Relaxed surfaces of V3Ga2N (P4132)

Miller indices refer to the conventional cell with roughly a = 6.6 Å. A slab's termination, or an adsorbate's site, needn't be the most stable one. Unless it was free, the lattice is the bulk crystal's, which may come from another functional.

A (110) slab (16 Ga, 8 N and 24 V atoms), relaxed in RPBE:
48
Lattice="6.6524 0 0 0 9.4079 0 0 0 23.1879" pbc="T T F"
Ga 3.723 2.292 7.283
Ga 4.593 4.764 7.283
V 5.12 7.34 7.533
V 3.195 9.124 7.533
Ga 5.734 0.518 7.557
Ga 2.581 6.538 7.557
N 0.832 3.528 8.326
V 1.403 1.65 8.597
V 0.261 5.406 8.597
V 0.832 8.232 8.838
V 5.76 3.116 9.21
V 2.555 3.94 9.21
N 5.819 7.062 9.283
N 2.497 9.401 9.283
V 4.158 8.232 9.71
V 3.569 1.61 10.011
V 4.746 5.446 10.011
Ga 6.119 0.676 10.229
Ga 2.196 6.38 10.229
N 4.158 3.528 10.418
Ga 1.197 2.315 11.124
Ga 0.466 4.741 11.124
V 6.393 7.458 11.188
V 1.922 9.006 11.188
V 5.248 2.754 12
V 3.067 4.302 12
Ga 4.523 0.037 12.064
Ga 3.793 7.019 12.064
N 0.832 8.232 12.77
Ga 2.793 1.676 12.959
Ga 5.522 5.38 12.959
V 0.243 0.742 13.177
V 1.42 6.314 13.177
V 0.832 3.528 13.478
N 5.823 2.358 13.905
N 2.492 4.698 13.905
V 5.881 7.82 13.978
V 2.434 8.644 13.978
V 4.158 3.528 14.35
V 4.729 0.702 14.591
V 3.587 6.354 14.591
N 4.158 8.232 14.862
Ga 2.408 1.834 15.631
Ga 5.907 5.222 15.631
V 6.521 2.636 15.655
V 1.794 4.42 15.655
Ga 0.397 0.06 15.905
Ga 1.266 6.996 15.905

A (110) slab with O added as an adsorbate (16 Ga, 8 N, 1 O and 24 V atoms), relaxed in RPBE with the first 24 atoms held:
49
Lattice="6.6524 0 0 0 9.4079 0 0 0 23.1879" pbc="T T F"
Ga 3.723 2.292 6.033
Ga 4.593 4.764 6.033
Ga 5.734 0.518 6.307
Ga 2.581 6.538 6.307
V 5.12 7.34 6.283
V 3.195 9.124 6.283
N 0.832 3.528 7.076
V 1.403 1.65 7.347
V 0.261 5.406 7.347
V 0.832 8.232 7.588
V 5.76 3.116 7.96
V 2.555 3.94 7.96
N 5.819 7.062 8.033
N 2.497 9.401 8.033
V 4.158 8.232 8.46
V 3.569 1.61 8.761
V 4.746 5.446 8.761
Ga 6.119 0.676 8.979
Ga 2.196 6.38 8.979
N 4.158 3.528 9.168
Ga 1.197 2.315 9.874
Ga 0.466 4.741 9.874
V 6.393 7.458 9.938
V 1.922 9.006 9.938
Ga 4.536 0.033 10.815
V 5.25 2.754 10.767
V 3.066 4.302 10.767
Ga 3.78 7.023 10.815
N 0.832 8.232 11.52
Ga 2.818 1.691 11.637
Ga 5.498 5.364 11.638
V 0.243 0.74 11.912
V 1.421 6.316 11.912
V 0.831 3.528 12.322
N 5.821 2.344 12.68
N 2.494 4.712 12.68
V 5.852 7.826 12.69
V 2.464 8.638 12.69
V 4.158 3.528 13.15
V 4.728 0.701 13.352
V 3.588 6.355 13.353
N 4.158 8.232 13.631
Ga 2.378 1.679 14.176
Ga 5.937 5.377 14.177
V 6.523 2.623 14.514
V 1.792 4.432 14.514
Ga 0.362 0.021 14.666
Ga 1.301 7.034 14.666
O 0.832 3.527 15.79

A (110) slab with O added as an adsorbate (16 Ga, 8 N, 1 O and 24 V atoms), relaxed in RPBE with the first 24 atoms held:
49
Lattice="6.6524 0 0 0 9.4079 0 0 0 23.1879" pbc="T T F"
Ga 3.723 2.292 6.033
Ga 4.593 4.764 6.033
Ga 5.734 0.518 6.307
Ga 2.581 6.538 6.307
V 5.12 7.34 6.283
V 3.195 9.124 6.283
N 0.832 3.528 7.076
V 1.403 1.65 7.347
V 0.261 5.406 7.347
V 0.832 8.232 7.588
V 5.76 3.116 7.96
V 2.555 3.94 7.96
N 5.819 7.062 8.033
N 2.497 9.401 8.033
V 4.158 8.232 8.46
V 3.569 1.61 8.761
V 4.746 5.446 8.761
Ga 6.119 0.676 8.979
Ga 2.196 6.38 8.979
N 4.158 3.528 9.168
Ga 1.197 2.315 9.874
Ga 0.466 4.741 9.874
V 6.393 7.458 9.938
V 1.922 9.006 9.938
V 5.274 2.782 10.709
V 3.058 4.29 10.736
Ga 4.541 0.036 10.848
Ga 3.787 7.019 10.827
N 0.847 8.208 11.521
Ga 2.822 1.68 11.665
Ga 5.505 5.36 11.688
V 0.261 0.725 11.921
V 1.408 6.285 11.95
V 0.852 3.525 12.226
N 5.84 2.344 12.58
N 2.533 4.676 12.649
V 5.857 7.804 12.702
V 2.454 8.641 12.719
V 4.162 3.491 13.179
V 3.6 6.338 13.373
V 4.67 0.731 13.491
N 4.175 8.238 13.655
Ga 2.182 1.737 14.199
Ga 6 5.269 14.298
V 6.393 2.552 14.401
V 1.83 4.406 14.394
Ga 0.382 9.362 14.636
Ga 1.323 6.984 14.691
O 4.576 2.262 14.791
